Relaxed crystal structures

RbNaTiO3 (C2/c), relaxed in r2SCAN:
{"group": "C2/c", "cell": {"a": 5.88, "b": 10.964, "c": 5.54, "beta": 92.3}, "sites": [["Rb", "4e", 0, 0.2325, 0.25], ["Na", "4e", 0, 0.9245, 0.25], ["Ti", "4e", 0, 0.5517, 0.25], ["O", "4e", 0, 0.7118, 0.25], ["O", "8f", 0.2146, 0.4924, 0.4985]]}

NaBaBO3 (C2/m), relaxed in r2SCAN:
{"group": "C2/m", "cell": {"a": 9.57, "b": 5.56, "c": 6.153, "beta": 99.01}, "sites": [["Na", "2a", 0, 0, 0], ["Na", "2c", 0, 0, 0.5], ["Ba", "4i", 0.1664, 0.5, 0.7429], ["B", "4i", 0.168, 0.5, 0.2515], ["O", "8j", 0.1024, 0.2857, 0.2896], ["O", "4i", 0.2984, 0.5, 0.1802]]}

NaMgBO3 (C2/m), relaxed in r2SCAN:
{"group": "C2/m", "cell": {"a": 8.659, "b": 5.076, "c": 5.495, "beta": 100.41}, "sites": [["Mg", "2a", 0, 0, 0], ["Mg", "2c", 0, 0, 0.5], ["Na", "4i", 0.1666, 0.5, 0.745], ["B", "4i", 0.1662, 0.5, 0.2495], ["O", "8j", 0.0917, 0.2659, 0.2799], ["O", "4i", 0.314, 0.5, 0.1908]]}

NaLiTiO3 (C2/m), relaxed in r2SCAN:
{"group": "C2/m", "cell": {"a": 5.202, "b": 8.875, "c": 5.394, "beta": 107.27}, "sites": [["Ti", "4g", 0, 0.1676, 0], ["Li", "2b", 0, 0.5, 0], ["Li", "2c", 0, 0, 0.5], ["Na", "4h", 0, 0.6571, 0.5], ["O", "4i", 0.1913, 0, 0.2201], ["O", "8j", 0.2433, 0.3233, 0.2043]]}

NaMgAlO3 (C2/m), relaxed in r2SCAN:
{"group": "C2/m", "cell": {"a": 5.105, "b": 8.752, "c": 5.261, "beta": 108.19}, "sites": [["Al", "4g", 0, 0.1669, 0], ["Mg", "2b", 0, 0.5, 0], ["Mg", "2c", 0, 0, 0.5], ["Na", "4h", 0, 0.6631, 0.5], ["O", "4i", 0.2033, 0, 0.2196], ["O", "8j", 0.251, 0.3309, 0.2056]]}

NaCaScO3 (C2/m), relaxed in r2SCAN:
{"group": "C2/m", "cell": {"a": 5.556, "b": 9.8, "c": 5.633, "beta": 108.21}, "sites": [["Sc", "4g", 0, 0.1648, 0], ["Na", "2b", 0, 0.5, 0], ["Na", "2c", 0, 0, 0.5], ["Ca", "4h", 0, 0.6606, 0.5], ["O", "4i", 0.2184, 0, 0.2257], ["O", "8j", 0.2506, 0.3134, 0.2262]]}

NaCaScO3 (C2), relaxed in r2SCAN:
{"group": "C2", "cell": {"a": 5.642, "b": 9.645, "c": 5.699, "beta": 110}, "sites": [["Sc", "2a", 0, 0.167, 0], ["Sc", "2a", 0, 0.8277, 0], ["Na", "2a", 0, 0.494, 0], ["Ca", "2b", 0, -0.0029, 0.5], ["Na", "2b", 0, 0.3347, 0.5], ["Ca", "2b", 0, 0.656, 0.5], ["O", "4c", 0.2111, 0.0014, 0.2273], ["O", "4c", 0.2661, 0.3163, 0.2233], ["O", "4c", 0.2545, 0.675, 0.2264]]}

NaCaScO3 (C2/m), relaxed in r2SCAN:
{"group": "C2/m", "cell": {"a": 5.649, "b": 9.661, "c": 5.746, "beta": 109.75}, "sites": [["Sc", "4g", 0, 0.1688, 0], ["Ca", "2b", 0, 0.5, 0], ["Ca", "2c", 0, 0, 0.5], ["Na", "4h", 0, 0.6654, 0.5], ["O", "4i", 0.2115, 0, 0.2194], ["O", "8j", 0.2574, 0.3257, 0.2155]]}

NaLiCO3 (P-62m), relaxed in r2SCAN:
{"group": "P-62m", "cell": {"a": 8.304, "c": 3.317}, "sites": [["Li", "3f", 0.2872, 0, 0], ["Na", "3g", 0.6526, 0, 0.5], ["C", "1b", 0, 0, 0.5], ["C", "2c", "1/3", "2/3", 0], ["O", "3g", 0.1549, 0, 0.5], ["O", "6j", 0.4878, 0.2507, 0]]}

NaLiSiO3 (Cc), relaxed in r2SCAN:
{"group": "Cc", "cell": {"a": 9.877, "b": 5.656, "c": 4.779, "beta": 89.91}, "sites": [["Li", "4a", 0.16, 0.3535, 0], ["Na", "4a", 0.822, 0.3295, 0.9649], ["Si", "4a", -0.0036, 0.1636, 0.4908], ["O", "4a", 0.1163, 0.3324, 0.3935], ["O", "4a", 0.8455, 0.2613, 0.4487], ["O", "4a", 0.0164, 0.0999, 0.8323]]}
